Relaxed point defects in RbLuSe2 (R-3m)

Each is one defect in a periodic cell, named by the atoms that it adds and removes. Nearby atoms may have rearranged, and its site needn't be the most stable one. Unless it was free, the lattice is the bulk crystal's, which may come from another functional.

One Se vacancy (Lu12Rb12Se23, charge +2), loosely relaxed in r2SCAN+rVV10:
47
Lattice="-8.2262 2.3747 -7.8835 -2.0565 -8.3114 -7.8835 -10.2827 1.1873 7.8835" pbc="T T T"
Rb -10.278 -5.932 -15.758
Lu -10.277 -3.296 -11.989
Se -6.225 -5.966 -10.295
Se -12.284 -2.394 -10.294
Se -8.282 -2.404 -10.298
Rb -4.134 -4.777 -7.889
Rb -16.461 -4.726 -7.899
Rb -10.248 -1.151 -7.874
Rb -6.207 -1.188 -7.889
Rb -12.372 -4.721 -7.831
Rb -8.204 -4.731 -7.824
Se -8.21 -7.133 -5.473
Se -14.422 -3.573 -5.462
Se -6.151 -3.55 -5.457
Se -10.286 -3.539 -5.47
Se -12.447 -0.06 -5.54
Se -4.036 -7.168 -5.36
Se -18.574 -3.594 -5.376
Se -8.225 0.091 -5.36
Lu -10.523 1.049 -4.103
Lu -5.941 1.069 -4.102
Lu -10.265 -5.923 -3.952
Lu -14.346 -5.935 -3.926
Lu -6.165 -5.933 -3.939
Lu -16.459 -2.377 -3.918
Lu -12.382 -2.418 -3.923
Lu -8.222 -2.368 -3.938
Lu -4.11 -2.375 -3.905
Lu -14.457 1.179 -3.924
Se -12.33 -4.752 -2.398
Se -8.217 -4.741 -2.423
Se -14.415 -1.194 -2.394
Se -2.046 -1.177 -2.409
Se -10.278 -1.142 -2.43
Se -6.156 -1.126 -2.414
Se -16.452 2.388 -2.399
Se -12.298 2.36 -2.431
Rb -12.318 0.016 -0.069
Rb -10.268 -3.578 -0.016
Rb -6.209 -3.582 -0.037
Rb -4.068 0.014 0.01
Rb -8.221 -0.038 0.05
Se -12.336 -2.266 2.337
Se -14.304 1.138 2.342
Se -8.25 -2.39 2.423
Se -10.27 1.197 2.402
Lu -10.26 -1.141 3.957

One Lu vacancy (Lu11Rb12Se24, charge -3), relaxed in r2SCAN+rVV10:
47
Lattice="-8.2262 2.3747 -7.8835 -2.0565 -8.3114 -7.8835 -10.2827 1.1873 7.8835" pbc="T T T"
Lu -10.282 -3.562 -11.829
Se -10.282 -5.94 -10.284
Se -6.199 -5.937 -10.308
Se -12.304 -2.383 -10.298
Se -8.235 -2.406 -10.308
Rb -16.488 -4.74 -7.961
Rb -4.183 -4.741 -7.885
Rb -6.195 -1.26 -7.886
Rb -14.303 -1.138 -7.868
Rb -10.255 -1.124 -7.89
Rb -12.3 -4.768 -7.813
Rb -8.274 -4.782 -7.814
Se -8.101 -7.186 -5.531
Se -4.082 -7.131 -5.465
Se -18.505 -3.566 -5.491
Se -14.417 -3.558 -5.515
Se -6.168 -3.566 -5.459
Se -10.269 -3.431 -5.531
Se -8.212 0.023 -5.467
Se -12.329 0 -5.431
Lu -14.299 -5.931 -3.967
Lu -6.268 -5.953 -3.926
Lu -12.29 -2.463 -3.945
Lu -8.285 -2.458 -3.926
Lu -16.447 -2.378 -3.947
Lu -4.11 -2.38 -3.946
Lu -10.282 1.181 -3.946
Lu -6.167 1.181 -3.945
Lu -14.441 1.267 -3.945
Se -14.403 -1.195 -2.46
Se -12.464 -4.697 -2.361
Se -10.278 -1.167 -2.377
Se -6.155 -1.16 -2.416
Se -2.056 -1.191 -2.431
Se -16.462 2.236 -2.361
Se -12.314 2.363 -2.378
Se -8.089 -4.674 -2.334
Rb -12.287 -7.1 -0.077
Rb -10.289 -3.607 -0.079
Rb -12.43 -0.057 -0.023
Rb -4.04 -0.016 -0.007
Rb -8.217 0.036 0.071
Se -10.419 1.103 2.326
Se -12.35 -2.411 2.406
Se -8.229 -2.402 2.37
Se -14.43 1.185 2.406
Lu -10.221 -1.113 3.92

One interstitial Se atom (Lu12Rb12Se25, charge -2), relaxed in r2SCAN+rVV10:
49
Lattice="-8.2262 2.3747 -7.8835 -2.0565 -8.3114 -7.8835 -10.2827 1.1873 7.8835" pbc="T T T"
Lu -10.255 -3.572 -11.759
Se -12.343 -2.323 -10.351
Se -6.195 -5.891 -10.251
Se -10.31 -5.952 -10.202
Se -8.189 -2.416 -10.232
Rb -4.065 -5.239 -7.936
Rb -16.462 -4.777 -7.867
Rb -12.355 -4.7 -7.88
Rb -8.21 -4.743 -7.87
Rb -10.296 -1.184 -7.909
Rb -6.52 -0.914 -7.914
Rb -8.23 2.37 -7.871
Se -8.222 -7.151 -5.485
Se -18.53 -3.575 -5.458
Se -14.393 -3.557 -5.491
Se -10.307 -3.542 -5.482
Se -12.312 0.016 -5.5
Se -4.118 -7.182 -5.378
Se -6.46 -3.718 -5.363
Se -8.283 0.024 -5.384
Lu -4.116 -2.382 -4.414
Lu -10.239 -5.911 -3.952
Lu -14.395 1.158 -3.95
Lu -14.394 -5.924 -3.9
Lu -6.196 -5.928 -3.882
Lu -16.438 -2.362 -3.935
Lu -12.368 -2.358 -3.949
Lu -8.242 -2.394 -3.875
Lu -10.301 1.179 -3.889
Lu -6.169 1.208 -3.883
Se -14.397 -1.184 -2.531
Se -6.128 -1.215 -2.467
Se -12.28 -4.739 -2.44
Se -10.303 -1.21 -2.398
Se -2.071 -1.193 -2.446
Se -16.409 2.421 -2.432
Se -12.371 2.384 -2.405
Se -8.274 -4.77 -2.302
Rb -6.152 -3.55 -0.022
Rb -10.333 -3.545 0.015
Rb -8.195 -0.039 0.002
Rb -4.119 -0.013 -0.026
Rb -11.977 0.232 -0.024
Se -14.408 -1.238 0.801
Se -8.22 -2.372 2.39
Se -12.068 -2.526 2.539
Se -10.224 1.216 2.476
Se -14.396 1.486 2.519
Lu -10.263 -1.195 3.994

One interstitial Rb atom (Lu12Rb13Se24, charge +1), relaxed in r2SCAN+rVV10:
49
Lattice="-8.2262 2.3747 -7.8835 -2.0565 -8.3114 -7.8835 -10.2827 1.1873 7.8835" pbc="T T T"
Lu -10.298 -3.597 -11.795
Se -6.209 -5.947 -10.316
Se -12.348 -2.379 -10.271
Se -8.253 -2.403 -10.311
Se -10.314 -5.954 -10.246
Rb -4.137 -5.348 -7.982
Rb -6.69 -0.91 -7.976
Rb -20.535 -4.731 -7.856
Rb -16.457 -4.736 -7.867
Rb -12.313 -4.678 -7.852
Rb -8.222 -4.748 -7.884
Rb -14.422 -1.203 -7.855
Rb -10.349 -1.196 -7.859
Se -8.205 -7.105 -5.482
Se -18.545 -3.582 -5.469
Se -14.399 -3.58 -5.473
Se -10.256 -3.554 -5.48
Se -12.346 -0.004 -5.471
Se -4.126 -7.185 -5.4
Se -6.183 -3.57 -5.433
Se -8.286 0.018 -5.402
Lu -16.485 -2.392 -3.972
Lu -12.326 -2.381 -3.968
Lu -14.394 1.204 -3.967
Lu -14.378 -5.92 -3.931
Lu -10.222 -5.903 -3.932
Lu -6.182 -5.938 -3.918
Lu -8.235 -2.385 -3.917
Lu -10.32 1.165 -3.899
Lu -6.209 1.192 -3.914
Lu -4.096 -2.363 -3.799
Se -14.412 -1.195 -2.532
Se -12.294 -4.742 -2.429
Se -8.208 -4.738 -2.381
Se -10.271 -1.231 -2.405
Se -6.179 -1.191 -2.388
Se -2.02 -1.166 -2.36
Se -16.424 2.41 -2.427
Se -12.371 2.41 -2.407
Rb -11.78 0.328 -0.079
Rb -10.275 -3.571 0.017
Rb -4.153 -0.055 0.025
Rb -8.154 -0.014 0.031
Rb -14.357 -1.173 0.518
Se -8.242 -2.369 2.411
Se -12.306 -2.398 2.467
Se -14.4 1.226 2.464
Se -10.219 1.223 2.491
Lu -10.257 -1.182 3.954

One interstitial Lu atom (Lu13Rb12Se24, charge +3), relaxed in r2SCAN+rVV10:
49
Lattice="-8.2262 2.3747 -7.8835 -2.0565 -8.3114 -7.8835 -10.2827 1.1873 7.8835" pbc="T T T"
Lu -10.34 -3.66 -11.844
Se -6.232 -6.052 -10.393
Se -8.362 -2.365 -10.395
Se -10.323 -5.959 -10.277
Se -12.347 -2.389 -10.328
Rb -4.17 -5.393 -8.074
Rb -6.757 -0.919 -8.073
Rb -8.237 -4.755 -7.939
Rb -20.522 -4.723 -7.858
Rb -16.423 -4.679 -7.899
Rb -12.329 -4.646 -7.846
Rb -14.431 -1.207 -7.841
Rb -10.415 -1.171 -7.845
Se -6.058 -3.5 -5.637
Se -4.138 -7.209 -5.459
Se -8.184 -7.135 -5.484
Se -18.518 -3.567 -5.476
Se -10.27 -3.522 -5.484
Se -8.311 0.019 -5.459
Se -14.402 -3.513 -5.365
Se -12.423 -0.048 -5.353
Lu -6.157 -5.975 -3.971
Lu -14.305 -5.906 -3.951
Lu -10.188 -5.884 -3.975
Lu -8.251 -2.347 -3.97
Lu -6.283 1.189 -3.96
Lu -16.536 -2.418 -3.892
Lu -12.29 -2.4 -3.874
Lu -14.392 1.241 -3.872
Lu -10.332 1.158 -3.919
Lu -4.077 -2.355 -3.679
Se -8.139 -4.701 -2.48
Se -12.26 -4.781 -2.431
Se -10.213 -1.23 -2.415
Se -6.185 -1.186 -2.446
Se -2.001 -1.156 -2.401
Se -16.441 2.458 -2.43
Se -12.342 2.456 -2.413
Se -14.407 -1.194 -1.923
Rb -11.773 0.323 -0.155
Rb -10.207 -3.572 -0.016
Rb -4.163 -0.123 0.037
Rb -8.13 -0.043 0.037
Lu -14.383 -1.177 0.891
Se -12.425 -2.321 2.26
Se -14.392 1.088 2.263
Se -10.206 1.234 2.437
Se -8.187 -2.403 2.516
Lu -10.21 -1.122 3.928

Lu in place of one Rb atom (Lu13Rb11Se24, charge +2), relaxed in r2SCAN+rVV10:
48
Lattice="-8.2262 2.3747 -7.8835 -2.0565 -8.3114 -7.8835 -10.2827 1.1873 7.8835" pbc="T T T"
Lu -10.275 -3.573 -11.953
Se -10.286 -5.94 -10.44
Se -6.252 -5.9 -10.357
Se -12.342 -2.452 -10.383
Se -8.235 -2.466 -10.358
Rb -16.255 -4.769 -7.875
Rb -12.309 -4.809 -7.886
Rb -8.291 -4.789 -7.89
Rb -4.184 -4.632 -7.884
Rb -10.362 -1.367 -7.895
Rb -6.101 -1.306 -7.885
Se -3.973 -7.207 -5.829
Se -18.644 -3.642 -5.834
Se -8.225 0.156 -5.826
Se -6.188 -3.574 -5.478
Se -12.376 -0.023 -5.48
Se -8.312 -7.14 -5.383
Se -14.329 -3.603 -5.386
Se -10.34 -3.629 -5.386
Lu -10.249 1.205 -4.094
Lu -6.171 1.197 -4.068
Lu -6.219 -5.932 -3.973
Lu -8.246 -2.417 -3.976
Lu -16.402 -2.347 -3.966
Lu -4.167 -2.408 -3.925
Lu -12.323 -2.331 -3.912
Lu -14.349 1.179 -3.912
Lu -10.31 -5.95 -3.796
Lu -14.398 -5.948 -3.818
Se -6.236 -1.153 -2.5
Se -10.232 -1.119 -2.503
Se -12.254 2.385 -2.504
Se -8.189 -4.726 -2.404
Se -14.379 -1.178 -2.408
Se -12.338 -4.919 -2.052
Se -1.921 -1.109 -2.051
Se -16.595 2.46 -2.058
Rb -6.172 -3.564 -0.001
Rb -10.201 -3.381 0.009
Rb -12.276 0.037 0.006
Rb -4.308 0.019 -0.011
Rb -8.26 0.055 -0.001
Se -12.331 -2.289 2.471
Se -8.227 -2.299 2.497
Se -14.315 1.149 2.473
Se -10.279 1.189 2.56
Lu -10.293 -1.183 4.066
Lu -10.288 1.182 7.862
